Relaxed structures from a DFT study of an O vacancy near the interface of SiO2 on the polar faces of GaN

They can include metastable forms and reference structures, such as a clean host or a free molecule. Learned potentials proposed many of the starting structures, and made any amorphous part.

A periodic cell (Ga79H6N75O72Si33), relaxed in r2SCAN:
265
Lattice="11.4786 0 0 -0.4415 11.4701 0 0.483 -0.349 25.1699" pbc="T T T"
N 2.294 8.864 0.433
N 8.451 7.216 0.511
N 4.587 11.127 0.604
N 9.371 4.196 0.7
N 6.24 4.894 0.744
N 3.214 5.748 0.716
N 0.109 6.495 0.715
N 5.403 8.025 0.687
N 1.877 0.471 0.848
N 1 3.482 0.85
N 10.7 9.576 0.827
N 7.713 10.369 0.843
N 10.305 1.202 0.907
N 7.188 1.939 0.898
N 4.1 2.737 0.966
Ga 4.064 9.361 1.218
Ga 3.708 0.896 1.348
Ga 8.004 5.446 1.269
Ga 1.871 7.077 1.264
Ga 10.244 7.748 1.256
Ga 7.19 8.562 1.327
Ga 1.019 10.1 1.32
Ga 6.749 0.127 1.388
Ga 8.968 2.445 1.438
Ga 2.753 4.011 1.438
Ga 11.113 4.753 1.362
Ga 4.989 6.216 1.373
Ga 0.554 1.716 1.502
Ga 5.87 3.2 1.526
Ga 9.446 10.902 1.496
N 1.887 7.059 3.249
N 10.24 7.787 3.246
N 4.081 9.329 3.22
N 6.742 0.132 3.347
N 3.667 0.902 3.331
N 11.136 4.735 3.321
N 8.048 5.507 3.258
N 4.976 6.268 3.314
N 7.179 8.548 3.28
N 1.011 10.081 3.282
N 0.573 1.69 3.422
N 8.941 2.449 3.39
N 5.857 3.203 3.44
N 2.755 3.99 3.371
N 9.407 10.857 3.419
Ga 3.205 5.783 3.95
Ga 0.109 6.534 3.906
Ga 8.496 7.272 3.939
Ga 5.403 8.061 3.924
Ga 2.338 8.827 3.932
Ga 10.732 9.551 3.949
Ga 1.902 0.388 3.967
Ga 10.278 1.181 4.027
Ga 7.18 1.912 4.012
Ga 4.072 2.691 4.004
Ga 0.989 3.487 4
Ga 9.364 4.252 3.966
Ga 6.305 5.009 3.983
Ga 7.625 10.326 3.974
Ga 4.533 11.091 3.961
N 1.885 0.388 5.922
N 7.164 1.923 5.949
N 0.987 3.471 5.932
N 9.361 4.253 5.917
N 6.294 5.01 5.931
N 3.218 5.771 5.897
N 0.116 6.53 5.881
N 8.495 7.284 5.903
N 5.415 8.058 5.898
N 2.34 8.835 5.895
N 10.737 9.563 5.904
N 7.625 10.33 5.93
N 4.535 11.098 5.926
N 10.276 1.171 5.973
N 4.066 2.701 5.955
Ga 8.93 2.46 6.542
Ga 11.138 4.739 6.536
Ga 1.896 7.045 6.508
Ga 10.259 7.797 6.542
Ga 9.405 10.826 6.549
Ga 6.745 0.136 6.572
Ga 3.642 0.901 6.56
Ga 0.585 1.68 6.569
Ga 5.847 3.224 6.56
Ga 2.741 4.002 6.561
Ga 8.043 5.516 6.596
Ga 4.973 6.28 6.576
Ga 7.178 8.553 6.574
Ga 4.102 9.319 6.575
Ga 1.006 10.088 6.577
N 1.919 7.048 8.438
N 6.755 0.142 8.53
N 3.635 0.906 8.512
N 0.598 1.673 8.527
N 8.914 2.458 8.469
N 5.834 3.232 8.508
N 2.71 4.015 8.504
N 11.132 4.719 8.482
N 4.979 6.277 8.541
N 10.251 7.8 8.498
N 7.188 8.559 8.541
N 9.426 10.814 8.499
N 8.023 5.511 8.561
N 4.118 9.319 8.55
N 1.007 10.095 8.556
Ga 10.26 1.177 9.021
Ga 0.15 6.525 9.009
Ga 7.157 1.953 9.136
Ga 4.041 2.732 9.074
Ga 9.363 4.224 9.137
Ga 2.326 8.798 9.146
Ga 4.537 11.135 9.13
Ga 1.899 0.4 9.231
Ga 0.968 3.463 9.193
Ga 6.255 4.988 9.245
Ga 3.205 5.777 9.186
Ga 8.499 7.284 9.209
Ga 5.45 8.031 9.212
Ga 10.737 9.546 9.211
Ga 7.665 10.344 9.172
N 10.226 1.188 10.898
N 0.215 6.528 10.876
N 3.98 2.766 10.961
N 7.122 1.964 11.082
N 9.347 4.211 11.078
N 3.217 5.772 11.112
N 2.364 8.802 11.095
N 7.732 10.37 11.12
N 4.527 11.156 11.117
N 0.893 3.435 11.219
N 8.493 7.267 11.193
N 5.473 8.057 11.233
N 1.922 0.412 11.287
N 6.206 4.962 11.257
N 10.781 9.489 11.253
Ga 4.116 9.346 11.491
Ga 11.097 4.848 11.608
Ga 6.795 0.169 11.701
Ga 3.742 1.053 11.742
Ga 0.426 1.576 11.713
Ga 8.916 2.418 11.675
Ga 5.718 3.127 11.743
Ga 10.334 7.6 11.678
Ga 9.53 10.911 11.683
Ga 2.711 4.004 11.806
Ga 8.002 5.444 11.786
Ga 1.884 7.006 11.796
Ga 7.258 8.625 11.894
Ga 1.087 10.04 11.918
Ga 4.907 6.273 11.964
O 10.59 6.057 13.055
O 10.967 0.327 13.185
O 4.926 2.09 13.22
H 2.716 3.956 13.332
H 1.673 6.938 13.307
O 6.645 -0.144 13.443
O 8.951 1.997 13.44
O 8.153 5.231 13.586
O 7.388 8.946 13.688
O 1.48 9.781 13.659
O 4.83 6.378 13.796
Si 9.59 5.536 14.237
Si 9.835 0.93 14.259
Si 7.068 10.371 14.403
O 8.502 11.124 14.742
Si 5.041 2.493 14.82
O 6.145 3.702 14.845
O 10.21 4.226 14.918
O 3.223 8.127 14.887
Si 2.399 9.522 14.942
O 3.528 10.704 14.966
Si 3.97 6.712 15.125
O 3.588 2.983 15.333
O 9.488 6.758 15.278
O 2.848 5.541 15.37
O 10.614 1.672 15.468
O 5.475 1.241 15.743
O 1.034 3.498 15.66
O 6.089 10.259 15.704
Si 10.945 3.199 15.924
Si 2.534 4.051 15.93
Si 4.74 11.125 15.97
Si 6.909 4.491 16.077
O 1.525 9.534 16.289
Si 8.343 6.783 16.422
O 4.862 6.848 16.525
O 7.993 3.417 16.647
O 8.1 8.395 16.693
O 10.463 9.742 16.823
O 5.721 4.527 17.214
O 10.406 3.36 17.462
O 2.636 4.097 17.52
Si 0.467 9.539 17.485
Si 8.983 9.523 17.472
O 4.222 10.83 17.474
O 8.099 10.872 17.642
Si 5.303 5.963 17.841
O 9.076 6.326 17.813
Si 8.859 3.206 18.009
O 0.537 8.129 18.3
O 0.864 10.767 18.491
O 8.596 1.77 18.682
O 6.627 6.421 18.706
Si 8.026 0.278 18.919
Si 2.768 4.855 18.919
O 4.085 5.81 18.881
Si 4.892 -0.179 19.009
O 9.369 9.126 19.006
O 6.438 0.267 19.108
O 8.366 4.287 19.133
Si 8.151 5.9 19.075
O 1.482 5.786 19.224
O 4.01 1.154 19.289
Si 1.012 7.287 19.603
Si 1.188 -0.157 20.021
O 2.932 3.65 19.961
O 4.052 10.039 19.991
O 1.635 1.39 20.229
O 2.294 8.039 20.235
Si 3.119 2.084 20.281
Si 9.43 10.072 20.332
O 8.165 11.071 20.282
O 8.644 6.578 20.444
O 10.7 11.06 20.47
O 11.258 7.138 20.667
Si 2.889 9.378 20.926
O 1.7 10.469 21.013
Si 9.785 7.353 21.297
O 9.463 8.934 21.469
O 3.919 2.168 21.681
O 5.347 0.035 22.327
O 3.247 8.945 22.46
Si 4.822 1.469 22.804
O 9.665 6.753 22.826
O 5.733 8.963 23.404
O 4.917 4.477 23.502
O 11.06 4.591 23.54
O 1.125 7.65 23.499
O 6.037 2.239 23.564
O 9.775 2.231 23.617
O 8.358 4.414 23.629
O 2.323 5.046 23.558
O 1.119 1.197 23.728
O 6.973 6.568 23.652
O 7.786 -0.241 23.8
O 4.273 6.916 23.797
O 8.322 8.641 23.829
Si 2.289 8.708 23.769
Ga 5.599 10.703 23.778
O 9.912 10.656 23.824
Ga 0.758 5.903 23.923
Si 8.528 7.056 23.939
O 1.631 10.204 23.863
O 3.702 1.021 23.96
Si 9.787 3.771 24.044
Ga 6.599 4.004 23.963
Ga 10.854 0.898 24.101
Si 3.773 5.388 24.088
Si 5.733 7.563 24.085
Si 8.444 10.176 24.241
Si 2.305 0.28 24.258
H 7.643 1.557 25.041
H 1.493 3.079 24.996
H 11.128 9.348 24.98
H 4.663 2.413 25.121

A periodic cell (Ga79H6N75O72Si33, charge +1, net moment 1 μB), relaxed in r2SCAN:
265
Lattice="11.4786 0 0 -0.4415 11.4701 0 0.483 -0.349 25.1699" pbc="T T T"
N 2.281 8.845 0.448
N 8.445 7.2 0.489
N 4.573 11.107 0.607
N 9.362 4.181 0.7
N 3.203 5.728 0.721
N 0.102 6.478 0.721
N 5.392 8.004 0.689
N 1.867 0.459 0.85
N 6.231 4.877 0.754
N 10.688 9.561 0.827
N 7.702 10.344 0.833
N 10.291 1.186 0.91
N 7.176 1.919 0.903
N 0.987 3.465 0.854
N 4.087 2.718 0.975
Ga 4.053 9.342 1.226
Ga 7.996 5.433 1.266
Ga 1.861 7.056 1.276
Ga 10.233 7.732 1.252
Ga 7.181 8.54 1.321
Ga 1.004 10.089 1.327
Ga 6.74 0.105 1.387
Ga 3.696 0.877 1.355
Ga 8.954 2.429 1.441
Ga 2.739 3.991 1.444
Ga 11.101 4.736 1.367
Ga 4.977 6.197 1.379
Ga 0.542 1.699 1.506
Ga 5.859 3.179 1.531
Ga 9.43 10.884 1.495
N 10.223 7.766 3.244
N 4.064 9.307 3.225
N 6.725 0.109 3.347
N 3.651 0.879 3.336
N 11.118 4.715 3.325
N 8.032 5.488 3.258
N 4.958 6.246 3.319
N 1.87 7.036 3.257
N 7.163 8.525 3.277
N 0.993 10.061 3.287
N 0.555 1.668 3.427
N 8.924 2.429 3.394
N 5.841 3.181 3.445
N 2.737 3.968 3.377
N 9.389 10.836 3.42
Ga 0.089 6.513 3.908
Ga 8.479 7.251 3.937
Ga 5.387 8.039 3.924
Ga 2.32 8.806 3.933
Ga 10.712 9.529 3.949
Ga 1.884 0.367 3.969
Ga 10.258 1.16 4.027
Ga 7.163 1.888 4.012
Ga 4.055 2.668 4.004
Ga 0.969 3.465 4.001
Ga 9.346 4.231 3.966
Ga 6.289 4.987 3.982
Ga 3.187 5.761 3.953
Ga 7.607 10.303 3.972
Ga 4.516 11.068 3.961
N 1.862 0.363 5.925
N 0.961 3.446 5.935
N 9.337 4.228 5.92
N 6.272 4.985 5.934
N 3.195 5.747 5.902
N 0.09 6.505 5.886
N 8.473 7.261 5.905
N 5.394 8.033 5.901
N 2.317 8.81 5.898
N 10.713 9.538 5.907
N 7.602 10.304 5.931
N 4.513 11.071 5.929
N 10.251 1.146 5.977
N 7.142 1.896 5.952
N 4.044 2.675 5.958
Ga 8.905 2.436 6.541
Ga 11.112 4.714 6.536
Ga 1.87 7.02 6.506
Ga 10.234 7.773 6.544
Ga 9.38 10.801 6.547
Ga 6.722 0.108 6.57
Ga 3.62 0.873 6.556
Ga 0.56 1.654 6.565
Ga 5.825 3.196 6.554
Ga 2.716 3.976 6.553
Ga 8.022 5.493 6.59
Ga 4.951 6.254 6.571
Ga 7.156 8.528 6.572
Ga 4.078 9.292 6.573
Ga 0.982 10.062 6.573
N 1.885 7.02 8.439
N 6.728 0.11 8.534
N 3.609 0.874 8.514
N 0.567 1.643 8.526
N 8.883 2.433 8.475
N 5.808 3.2 8.509
N 2.68 3.985 8.498
N 11.098 4.69 8.489
N 4.952 6.248 8.543
N 10.219 7.774 8.51
N 7.163 8.532 8.546
N 9.395 10.787 8.504
N 7.997 5.489 8.561
N 4.087 9.287 8.555
N 0.978 10.065 8.555
Ga 10.229 1.15 9.015
Ga 0.118 6.495 9.007
Ga 7.128 1.918 9.13
Ga 4.01 2.703 9.057
Ga 9.327 4.199 9.138
Ga 2.293 8.768 9.144
Ga 4.51 11.102 9.13
Ga 1.868 0.37 9.221
Ga 0.939 3.433 9.18
Ga 6.233 4.957 9.225
Ga 3.172 5.747 9.169
Ga 8.466 7.256 9.213
Ga 5.425 8.005 9.203
Ga 10.71 9.524 9.203
Ga 7.636 10.315 9.173
N 10.186 1.161 10.897
N 3.939 2.729 10.947
N 0.17 6.492 10.881
N 7.085 1.921 11.094
N 9.296 4.186 11.089
N 3.178 5.742 11.097
N 2.323 8.766 11.103
N 7.699 10.34 11.129
N 4.496 11.111 11.122
N 0.861 3.402 11.211
N 6.183 4.917 11.247
N 8.456 7.233 11.22
N 5.452 8.027 11.234
N 1.882 0.377 11.273
N 10.752 9.469 11.264
Ga 4.081 9.302 11.478
Ga 11.058 4.801 11.594
Ga 10.3 7.584 11.647
Ga 6.75 0.124 11.711
Ga 3.689 1.004 11.734
Ga 0.395 1.549 11.704
Ga 8.88 2.389 11.666
Ga 5.671 3.081 11.679
Ga 9.499 10.889 11.676
Ga 2.675 3.974 11.789
Ga 7.961 5.41 11.816
Ga 1.844 6.969 11.789
Ga 4.881 6.233 11.901
Ga 7.23 8.604 11.912
Ga 1.061 10.016 11.923
O 10.555 5.949 13.064
O 10.968 0.355 13.186
O 4.741 1.891 13.194
H 2.692 3.941 13.318
H 1.605 6.89 13.298
O 6.694 -0.087 13.481
O 8.98 2.071 13.457
O 8.072 5.251 13.667
O 4.856 6.276 13.733
O 7.401 8.976 13.709
O 1.479 9.829 13.682
Si 9.854 0.979 14.253
Si 9.534 5.565 14.255
Si 7.109 10.409 14.425
O 6.072 3.432 14.732
O 3.229 8.082 14.724
Si 4.864 2.296 14.765
O 8.54 11.171 14.771
Si 2.439 9.487 14.91
Si 3.986 6.688 15.017
O 3.607 10.618 14.986
O 9.512 6.958 15.119
O 10.062 4.356 15.151
O 3.492 2.928 15.323
O 2.882 5.529 15.357
O 10.62 1.742 15.463
O 0.968 3.61 15.666
O 5.376 1.187 15.807
O 6.169 10.284 15.759
Si 2.502 4.062 15.92
Si 10.906 3.251 15.974
Si 6.821 4.079 15.98
Si 4.768 11.053 16.033
O 1.669 9.46 16.322
O 4.924 6.906 16.373
Si 8.651 7.293 16.401
O 8.383 8.846 16.608
O 7.961 3.206 16.672
O 10.702 10.07 16.897
O 5.772 4.579 17.078
O 10.385 3.336 17.529
O 2.639 4.104 17.508
Si 0.664 9.627 17.548
Si 9.217 9.93 17.512
O 4.284 10.763 17.544
O 8.76 -0.224 17.722
Si 5.363 6.052 17.681
O 9.182 6.597 17.736
Si 8.85 3.25 18.072
O 0.563 8.196 18.326
O 6.691 6.585 18.473
O 1.146 10.797 18.571
O 4.175 5.858 18.737
Si 2.858 4.903 18.878
O 8.512 1.98 18.983
O 8.368 4.512 18.962
Si 8.189 6.113 18.951
O 9.466 9.334 18.995
Si 4.964 -0.199 19.068
Si 8.098 0.42 19.081
O 6.523 0.208 19.157
O 1.596 5.856 19.214
O 4.132 1.176 19.31
Si 1.054 7.33 19.619
O 3.121 3.722 19.926
Si 1.345 -0.065 20.069
O 4.114 10.037 20.055
O 1.754 1.494 20.214
Si 3.252 2.152 20.279
O 8.633 6.768 20.335
O 2.279 8.132 20.287
Si 9.558 10.188 20.384
O 8.281 11.176 20.398
O 10.834 11.17 20.448
O 11.268 7.098 20.627
Si 2.935 9.43 21.006
O 1.815 10.595 21.12
Si 9.815 7.401 21.272
O 9.614 9 21.459
O 4.008 2.224 21.693
O 5.354 0.033 22.338
O 3.27 8.949 22.521
Si 4.842 1.466 22.832
O 9.619 6.739 22.753
O 5.744 8.945 23.407
O 4.916 4.457 23.509
O 11.038 4.606 23.536
O 1.128 7.63 23.494
O 6.052 2.22 23.612
O 9.775 2.23 23.606
O 8.352 4.415 23.63
O 2.321 5.018 23.557
O 6.962 6.556 23.644
O 1.108 1.181 23.726
O 7.777 -0.258 23.798
O 4.263 6.896 23.8
O 8.343 8.63 23.789
Si 2.279 8.693 23.805
Ga 5.59 10.681 23.79
O 9.901 10.656 23.814
O 3.687 1.013 23.946
Ga 0.765 5.884 23.935
Si 8.519 7.041 23.913
O 1.608 10.183 23.884
Si 9.78 3.767 24.046
Ga 6.597 3.995 23.983
Ga 10.843 0.894 24.11
Si 3.768 5.365 24.094
Si 5.722 7.545 24.089
Si 8.438 10.16 24.233
Si 2.294 0.265 24.258
H 7.624 1.541 25.046
H 1.482 3.06 25
H 11.119 9.338 24.981
H 4.652 2.397 25.13

A periodic cell (Ga79H6N75O72Si33, charge +1, net moment 1 μB), relaxed in r2SCAN:
265
Lattice="11.4786 0 0 -0.4415 11.4701 0 0.483 -0.349 25.1699" pbc="T T T"
N 8.441 7.198 0.467
N 2.27 8.844 0.467
N 4.559 11.097 0.611
N 9.347 4.18 0.704
N 3.187 5.728 0.726
N 0.092 6.478 0.72
N 5.381 7.994 0.693
N 6.217 4.877 0.759
N 10.678 9.558 0.829
N 7.691 10.33 0.823
N 1.854 0.457 0.855
N 10.277 1.185 0.913
N 7.16 1.914 0.905
N 0.972 3.465 0.857
N 4.065 2.718 0.981
Ga 10.218 7.729 1.24
Ga 4.042 9.333 1.23
Ga 7.982 5.438 1.254
Ga 1.846 7.054 1.28
Ga 7.172 8.527 1.307
Ga 0.99 10.089 1.333
Ga 6.729 0.095 1.374
Ga 3.683 0.874 1.351
Ga 8.936 2.428 1.434
Ga 2.721 3.994 1.45
Ga 11.086 4.738 1.363
Ga 4.958 6.192 1.381
Ga 0.528 1.698 1.501
Ga 5.839 3.176 1.524
Ga 9.415 10.879 1.484
N 10.2 7.763 3.24
N 4.036 9.299 3.232
N 6.696 0.102 3.338
N 3.627 0.878 3.338
N 11.094 4.714 3.326
N 8.005 5.488 3.257
N 4.926 6.241 3.325
N 1.845 7.031 3.266
N 7.136 8.518 3.271
N 0.97 10.057 3.297
N 0.534 1.667 3.425
N 8.896 2.425 3.391
N 5.811 3.179 3.441
N 2.712 3.969 3.386
N 9.364 10.829 3.413
Ga 0.064 6.512 3.906
Ga 8.456 7.252 3.929
Ga 5.359 8.032 3.921
Ga 2.292 8.796 3.942
Ga 10.687 9.524 3.944
Ga 1.861 0.365 3.967
Ga 10.236 1.155 4.007
Ga 7.129 1.882 3.994
Ga 4.027 2.666 4.005
Ga 0.944 3.463 4
Ga 9.32 4.229 3.954
Ga 6.257 4.983 3.974
Ga 3.157 5.759 3.969
Ga 7.579 10.299 3.954
Ga 4.488 11.062 3.958
N 1.83 0.361 5.926
N 7.09 1.889 5.934
N 0.929 3.444 5.938
N 9.304 4.224 5.915
N 6.225 4.982 5.929
N 3.15 5.747 5.929
N 0.055 6.504 5.89
N 8.441 7.266 5.904
N 5.349 8.023 5.904
N 2.275 8.792 5.915
N 10.68 9.531 5.909
N 7.56 10.304 5.915
N 4.468 11.06 5.93
N 10.222 1.138 5.957
N 4.006 2.675 5.964
Ga 8.86 2.415 6.495
Ga 11.083 4.716 6.526
Ga 1.82 7.01 6.545
Ga 10.207 7.767 6.546
Ga 9.338 10.797 6.518
Ga 6.676 0.103 6.557
Ga 3.584 0.873 6.56
Ga 0.525 1.651 6.556
Ga 5.786 3.194 6.553
Ga 2.679 3.971 6.571
Ga 7.976 5.493 6.556
Ga 4.909 6.247 6.587
Ga 7.108 8.532 6.55
Ga 4.034 9.283 6.578
Ga 0.951 10.06 6.568
N 8.82 2.396 8.419
N 6.666 0.101 8.521
N 3.569 0.879 8.52
N 0.523 1.642 8.52
N 5.766 3.202 8.515
N 2.634 3.98 8.523
N 11.062 4.692 8.482
N 7.945 5.493 8.523
N 1.806 6.999 8.501
N 10.187 7.774 8.534
N 7.094 8.541 8.522
N 9.34 10.784 8.473
N 4.9 6.235 8.576
N 4.022 9.271 8.565
N 0.946 10.069 8.553
Ga 10.181 1.144 8.98
Ga 9.273 4.166 9.014
Ga 7.072 1.903 9.12
Ga 3.971 2.703 9.082
Ga 0.046 6.47 9.089
Ga 8.399 7.27 9.139
Ga 4.451 11.087 9.133
Ga 1.83 0.376 9.224
Ga 0.887 3.426 9.191
Ga 6.203 4.95 9.234
Ga 3.119 5.736 9.215
Ga 5.367 8.004 9.213
Ga 2.233 8.757 9.174
Ga 10.671 9.559 9.161
Ga 7.581 10.319 9.151
N 10.136 1.155 10.856
N 9.212 4.104 10.911
N 3.907 2.745 10.975
N 0.008 6.454 11.034
N 7.018 1.889 11.089
N 8.377 7.278 11.143
N 2.24 8.73 11.141
N 7.642 10.344 11.102
N 4.423 11.084 11.117
N 0.782 3.407 11.23
N 3.114 5.737 11.155
N 5.389 8.023 11.247
N 10.715 9.535 11.235
N 1.842 0.386 11.264
N 6.216 4.917 11.31
Ga 10.182 7.726 11.504
Ga 4.003 9.282 11.514
Ga 8.816 2.359 11.598
Ga 10.882 4.718 11.614
Ga 6.672 0.098 11.707
Ga 0.34 1.545 11.702
Ga 5.643 3.068 11.738
Ga 8.062 5.43 11.665
Ga 9.43 10.913 11.656
Ga 3.647 1.003 11.752
Ga 2.611 3.957 11.83
Ga 4.858 6.217 11.923
Ga 1.758 6.943 11.872
Ga 7.157 8.624 11.897
Ga 1.031 10.043 11.953
O 9.603 5.505 12.971
O 10.961 0.411 13.138
O 4.711 1.812 13.194
O 9.049 2.227 13.403
H 2.611 3.849 13.354
H 1.413 6.812 13.363
O 6.619 -0.183 13.466
O 4.891 6.194 13.74
O 7.478 8.978 13.673
O 1.528 9.884 13.696
Si 9.854 1.072 14.199
Si 7.134 10.398 14.407
O 8.95 -0.195 14.633
O 6.189 3.245 14.639
Si 9.41 5.504 14.586
O 3.209 8.004 14.562
Si 4.94 2.207 14.771
O 7.873 5.12 14.926
Si 2.49 9.427 14.898
Si 3.988 6.645 14.997
O 9.64 7.038 15.043
O 3.701 10.494 15.032
O 10.411 4.447 15.208
O 2.886 5.48 15.331
O 10.625 1.755 15.43
O 3.63 2.923 15.354
O 1.121 3.39 15.731
O 5.41 1.092 15.819
Si 7.022 4.032 15.782
O 6.264 10.237 15.776
Si 2.596 4.006 15.949
Si 11.034 3.201 16.029
Si 4.845 10.969 16.078
Si 8.628 7.586 16.225
O 4.878 6.96 16.341
O 1.768 9.335 16.329
O 8.778 9.181 16.378
O 8.026 3.102 16.642
O 5.984 4.693 16.823
O 10.984 10.341 17.065
O 2.706 4.111 17.53
Si 9.446 10.123 17.498
O 10.459 3.259 17.552
Si 5.495 6.064 17.559
O 9.191 6.845 17.575
Si 0.875 9.654 17.618
O 4.402 10.706 17.603
O 8.979 -0.033 17.747
Si 8.888 3.265 18.03
O 6.751 6.655 18.407
O 0.668 8.241 18.405
O 1.521 10.756 18.627
O 4.351 5.797 18.657
O 8.492 4.641 18.77
Si 8.289 6.244 18.782
Si 3.009 4.919 18.875
O 9.514 9.392 18.943
Si 5.116 -0.228 19.116
Si 8.242 0.502 19.117
O 8.51 2.097 19.073
O 6.688 0.133 19.175
O 1.782 5.905 19.258
O 4.318 1.171 19.364
Si 1.169 7.348 19.677
O 3.288 3.737 19.921
Si 1.542 -0.055 20.062
O 4.25 10.023 20.123
O 1.891 1.522 20.157
O 8.744 6.819 20.216
Si 3.391 2.168 20.269
Si 9.693 10.207 20.342
O 11.026 11.118 20.349
O 8.917 -0.201 20.422
O 2.352 8.183 20.384
O 11.369 7.063 20.656
Si 3.047 9.473 21.075
Si 9.883 7.402 21.215
O 1.98 10.688 21.204
O 9.734 9.011 21.413
O 4.054 2.245 21.73
O 5.379 0.037 22.352
O 3.327 8.992 22.609
O 9.61 6.734 22.693
Si 4.86 1.461 22.86
O 5.787 8.934 23.417
O 4.908 4.445 23.523
O 11.03 4.613 23.547
O 1.147 7.627 23.496
O 9.767 2.234 23.61
O 8.346 4.42 23.636
O 2.315 5.009 23.561
O 6.966 6.553 23.64
O 1.106 1.191 23.737
O 6.057 2.212 23.663
O 7.775 -0.257 23.809
O 4.266 6.887 23.803
O 8.375 8.63 23.758
Si 2.278 8.702 23.829
Ga 5.591 10.665 23.797
O 9.904 10.661 23.818
Ga 0.765 5.886 23.927
Si 8.529 7.038 23.869
O 1.568 10.175 23.906
O 3.689 0.986 23.955
Si 9.773 3.77 24.047
Ga 6.593 3.997 23.985
Ga 10.838 0.899 24.107
Si 3.761 5.36 24.095
Si 5.725 7.532 24.089
Si 8.439 10.155 24.219
Si 2.284 0.258 24.257
H 7.601 1.54 25.048
H 1.472 3.061 25.003
H 11.116 9.338 24.982
H 4.627 2.404 25.136
